Relaxed surfaces of AcPdTl (P-62m)

Miller indices refer to the conventional cell with roughly a = 8.0 Å, c = 4.3 Å. A slab's termination, or an adsorbate's site, needn't be the most stable one. Unless it was free, the lattice is the bulk crystal's, which may come from another functional.

A (11-21) slab (9 Ac, 9 Pd and 9 Tl atoms), relaxed in RPBE with the first 9 atoms held:
27
Lattice="9.2759 0 0 -1.6438 9.1291 0 0 0 23.2376" pbc="T T F"
Pd 6.634 0.538 10.872
Pd -0.646 6.624 10.872
Ac 6.98 3.795 11.138
Ac 2.498 7.542 11.138
Tl 3.899 1.906 11.61
Tl 1.185 4.175 11.61
Ac 0.502 0.601 11.825
Pd 3.992 4.775 12.357
Tl 5.895 7.051 12.366
Pd 6.768 4.194 8.23
Pd 2.928 7.404 8.23
Ac 4.975 1.458 8.333
Ac 0.553 5.155 8.333
Tl 8.551 1.772 8.432
Tl 0.228 8.729 8.432
Ac 6.145 7.35 8.955
Tl 3.926 4.696 9.186
Pd 1.995 2.387 9.403
Pd 8.71 2.926 13.812
Pd 1.336 9.091 13.812
Ac 6.172 0.801 14.084
Ac -0.305 6.216 14.084
Ac 2.497 2.986 14.602
Tl 5.888 4.363 14.813
Tl 3.251 6.568 14.813
Pd 6.134 7.337 15.1
Tl 0.291 0.348 15.428

A (11-21) slab (9 Ac, 9 Pd and 9 Tl atoms), relaxed in RPBE with the first 14 atoms held:
27
Lattice="9.2759 0 0 -1.6438 9.1291 0 0 0 23.2376" pbc="T T F"
Tl 0.291 0.348 6.56
Pd 6.134 7.337 6.888
Tl 5.888 4.363 7.174
Tl 3.251 6.568 7.174
Ac 2.497 2.986 7.386
Ac 6.172 0.801 7.904
Ac -0.305 6.216 7.904
Pd 8.71 2.926 8.176
Pd 1.336 9.091 8.176
Pd 3.992 4.775 9.63
Tl 5.895 7.051 9.622
Ac 0.502 0.601 10.163
Tl 3.899 1.906 10.377
Tl 1.185 4.175 10.377
Ac 6.961 3.816 10.737
Ac 2.522 7.527 10.737
Pd 6.633 0.552 11.093
Pd -0.632 6.625 11.093
Pd 2.002 2.394 12.575
Tl 3.932 4.703 12.773
Ac 6.152 7.358 13.012
Tl 8.549 1.789 13.513
Tl 0.246 8.73 13.513
Ac 4.986 1.466 13.624
Ac 0.559 5.167 13.624
Pd 6.775 4.203 13.675
Pd 2.936 7.413 13.675

A (11-21) slab with C added as an adsorbate (9 Ac, 1 C, 9 Pd and 9 Tl atoms), relaxed in RPBE with the first 16 atoms held:
28
Lattice="9.2759 0 0 -1.6438 9.1291 0 0 0 23.2376" pbc="T T F"
Pd 6.768 4.194 6.98
Pd 2.928 7.404 6.98
Ac 4.975 1.458 7.083
Ac 0.553 5.155 7.083
Tl 8.551 1.772 7.182
Tl 0.228 8.729 7.182
Ac 6.145 7.35 7.705
Tl 3.926 4.696 7.936
Pd 1.995 2.387 8.153
Pd 6.634 0.538 9.622
Pd -0.646 6.624 9.622
Ac 6.98 3.795 9.888
Ac 2.498 7.542 9.888
Tl 3.899 1.906 10.36
Tl 1.185 4.175 10.36
Ac 0.502 0.601 10.575
Pd 3.943 4.742 10.992
Tl 5.798 6.982 11.042
Pd 1.52 8.959 12.536
Pd 8.351 3.458 12.627
Ac -0.305 6.348 12.802
Ac 6.525 0.788 12.895
C -0.114 1.579 12.862
Ac 2.231 2.725 13.415
Tl 5.711 4.372 13.456
Tl 3.219 6.484 13.574
Pd 6.109 7.269 13.84
Tl 0.449 0.038 14.704

A (11-21) slab with C added as an adsorbate (9 Ac, 1 C, 9 Pd and 9 Tl atoms), relaxed in RPBE with the first 16 atoms held:
28
Lattice="9.2759 0 0 -1.6438 9.1291 0 0 0 23.2376" pbc="T T F"
Pd 6.768 4.194 6.98
Pd 2.928 7.404 6.98
Ac 4.975 1.458 7.083
Ac 0.553 5.155 7.083
Tl 8.551 1.772 7.182
Tl 0.228 8.729 7.182
Ac 6.145 7.35 7.705
Tl 3.926 4.696 7.936
Pd 1.995 2.387 8.153
Pd 6.634 0.538 9.622
Pd -0.646 6.624 9.622
Ac 6.98 3.795 9.888
Ac 2.498 7.542 9.888
Tl 3.899 1.906 10.36
Tl 1.185 4.175 10.36
Ac 0.502 0.601 10.575
Pd 3.967 4.759 11.012
Tl 5.814 7.006 11.017
C 0.41 2.648 12.105
Pd 1.395 8.962 12.585
Ac 6.1 0.797 12.834
Ac -0.392 6.283 12.855
Pd 7.994 3.228 12.958
Ac 2.446 2.94 13.431
Tl 3.152 6.552 13.537
Tl 5.649 4.61 13.623
Pd 6.112 7.529 13.741
Tl 0.331 0.422 14.385

A (11-21) slab with C added as an adsorbate (9 Ac, 1 C, 9 Pd and 9 Tl atoms), relaxed in RPBE with the first 16 atoms held:
28
Lattice="9.2759 0 0 -1.6438 9.1291 0 0 0 23.2376" pbc="T T F"
Pd 6.768 4.194 6.98
Pd 2.928 7.404 6.98
Ac 4.975 1.458 7.083
Ac 0.553 5.155 7.083
Tl 8.551 1.772 7.182
Tl 0.228 8.729 7.182
Ac 6.145 7.35 7.705
Tl 3.926 4.696 7.936
Pd 1.995 2.387 8.153
Pd 6.634 0.538 9.622
Pd -0.646 6.624 9.622
Ac 6.98 3.795 9.888
Ac 2.498 7.542 9.888
Tl 3.899 1.906 10.36
Tl 1.185 4.175 10.36
Ac 0.502 0.601 10.575
Tl 5.892 6.928 11.048
Pd 4.024 4.703 11.086
C 2.306 7.893 12.503
Pd -0.533 3.017 12.553
Pd 2.634 0.323 12.715
Ac 5.958 0.534 12.813
Ac 0 6.384 12.822
Ac 2.467 3.142 13.424
Tl 6.122 4.22 13.553
Pd 6.288 7.282 13.772
Tl 3.531 6.365 13.918
Tl 0.081 0.516 14.184

A (11-21) slab (9 Ac, 9 Pd and 9 Tl atoms), relaxed in RPBE with the first 16 atoms held:
27
Lattice="9.2759 0 0 -1.6438 9.1291 0 0 0 23.2376" pbc="T T F"
Pd 6.768 4.194 6.98
Pd 2.928 7.404 6.98
Ac 4.975 1.458 7.083
Ac 0.553 5.155 7.083
Tl 8.551 1.772 7.182
Tl 0.228 8.729 7.182
Ac 6.145 7.35 7.705
Tl 3.926 4.696 7.936
Pd 1.995 2.387 8.153
Pd 6.634 0.538 9.622
Pd -0.646 6.624 9.622
Ac 6.98 3.795 9.888
Ac 2.498 7.542 9.888
Tl 3.899 1.906 10.36
Tl 1.185 4.175 10.36
Ac 0.502 0.601 10.575
Pd 3.967 4.745 11.024
Tl 5.824 6.967 11.01
Pd 8.701 2.913 12.55
Pd 1.327 9.08 12.551
Ac 6.167 0.781 12.816
Ac -0.324 6.208 12.814
Ac 2.481 2.969 13.363
Tl 5.862 4.349 13.525
Tl 3.24 6.543 13.526
Pd 6.125 7.325 13.749
Tl 0.276 0.328 14.165

A (11-21) slab with CH3 added as an adsorbate (9 Ac, 1 C, 3 H, 9 Pd and 9 Tl atoms), relaxed in RPBE with the first 16 atoms held:
31
Lattice="9.2759 0 0 -1.6438 9.1291 0 0 0 23.2376" pbc="T T F"
Pd 6.768 4.194 6.98
Pd 2.928 7.404 6.98
Ac 4.975 1.458 7.083
Ac 0.553 5.155 7.083
Tl 8.551 1.772 7.182
Tl 0.228 8.729 7.182
Ac 6.145 7.35 7.705
Tl 3.926 4.696 7.936
Pd 1.995 2.387 8.153
Pd 6.634 0.538 9.622
Pd -0.646 6.624 9.622
Ac 6.98 3.795 9.888
Ac 2.498 7.542 9.888
Tl 3.899 1.906 10.36
Tl 1.185 4.175 10.36
Ac 0.502 0.601 10.575
Pd 3.97 4.728 11.026
Tl 5.807 7.034 11.003
Pd 8.676 2.921 12.537
Pd 1.256 8.964 12.451
Ac -0.322 6.201 12.804
Ac 6.057 0.856 13.004
Tl 5.893 4.511 13.367
Ac 2.589 2.883 13.457
Tl 3.216 6.528 13.507
Pd 6.046 7.42 13.749
Tl 0.241 0.343 14.136
C 4.504 1.865 15.225
H 3.783 1.103 15.591
H 5.462 1.594 15.718
H 4.248 2.817 15.743

A (11-21) slab with CH3 added as an adsorbate (9 Ac, 1 C, 3 H, 9 Pd and 9 Tl atoms), relaxed in RPBE with the first 14 atoms held:
31
Lattice="9.2759 0 0 -1.6438 9.1291 0 0 0 23.2376" pbc="T T F"
Tl 0.291 0.348 6.56
Pd 6.134 7.337 6.888
Tl 5.888 4.363 7.174
Tl 3.251 6.568 7.174
Ac 2.497 2.986 7.386
Ac 6.172 0.801 7.904
Ac -0.305 6.216 7.904
Pd 8.71 2.926 8.176
Pd 1.336 9.091 8.176
Pd 3.992 4.775 9.63
Tl 5.895 7.051 9.622
Ac 0.502 0.601 10.163
Tl 3.899 1.906 10.377
Tl 1.185 4.175 10.377
Ac 6.946 3.845 10.723
Ac 2.518 7.516 10.74
Pd 6.643 0.572 11.093
Pd -0.641 6.639 11.063
Pd 2.062 2.393 12.572
Tl 3.905 4.727 12.775
Ac 6.106 7.389 13.087
Tl 8.597 1.918 13.352
Tl 0.271 8.719 13.441
Ac 0.579 5.255 13.615
Ac 5.025 1.437 13.663
Pd 6.757 4.262 13.653
Pd 3.041 7.476 13.789
H 5.252 9.084 15.39
C 4.399 8.363 15.461
H 4.825 7.47 15.958
H 3.72 8.796 16.221

A (11-21) slab with CH3 added as an adsorbate (9 Ac, 1 C, 3 H, 9 Pd and 9 Tl atoms), relaxed in RPBE with the first 14 atoms held:
31
Lattice="9.2759 0 0 -1.6438 9.1291 0 0 0 23.2376" pbc="T T F"
Tl 0.291 0.348 6.56
Pd 6.134 7.337 6.888
Tl 5.888 4.363 7.174
Tl 3.251 6.568 7.174
Ac 2.497 2.986 7.386
Ac 6.172 0.801 7.904
Ac -0.305 6.216 7.904
Pd 8.71 2.926 8.176
Pd 1.336 9.091 8.176
Pd 3.992 4.775 9.63
Tl 5.895 7.051 9.622
Ac 0.502 0.601 10.163
Tl 3.899 1.906 10.377
Tl 1.185 4.175 10.377
Ac 6.944 3.813 10.704
Ac 2.568 7.505 10.722
Pd 6.657 0.541 11.064
Pd -0.61 6.653 11.078
Pd 2.004 2.472 12.56
Tl 3.9 4.714 12.851
Ac 6.283 7.283 13.184
Tl 0.396 8.837 13.261
Tl 8.586 1.816 13.443
Ac 5.076 1.447 13.61
Pd 6.675 4.048 13.638
Ac 0.434 5.325 13.712
Pd 2.978 7.431 13.665
C 7.904 6.699 15.485
H 7.418 7.659 15.771
H 7.33 5.91 16.012
H -0.405 6.776 16.03
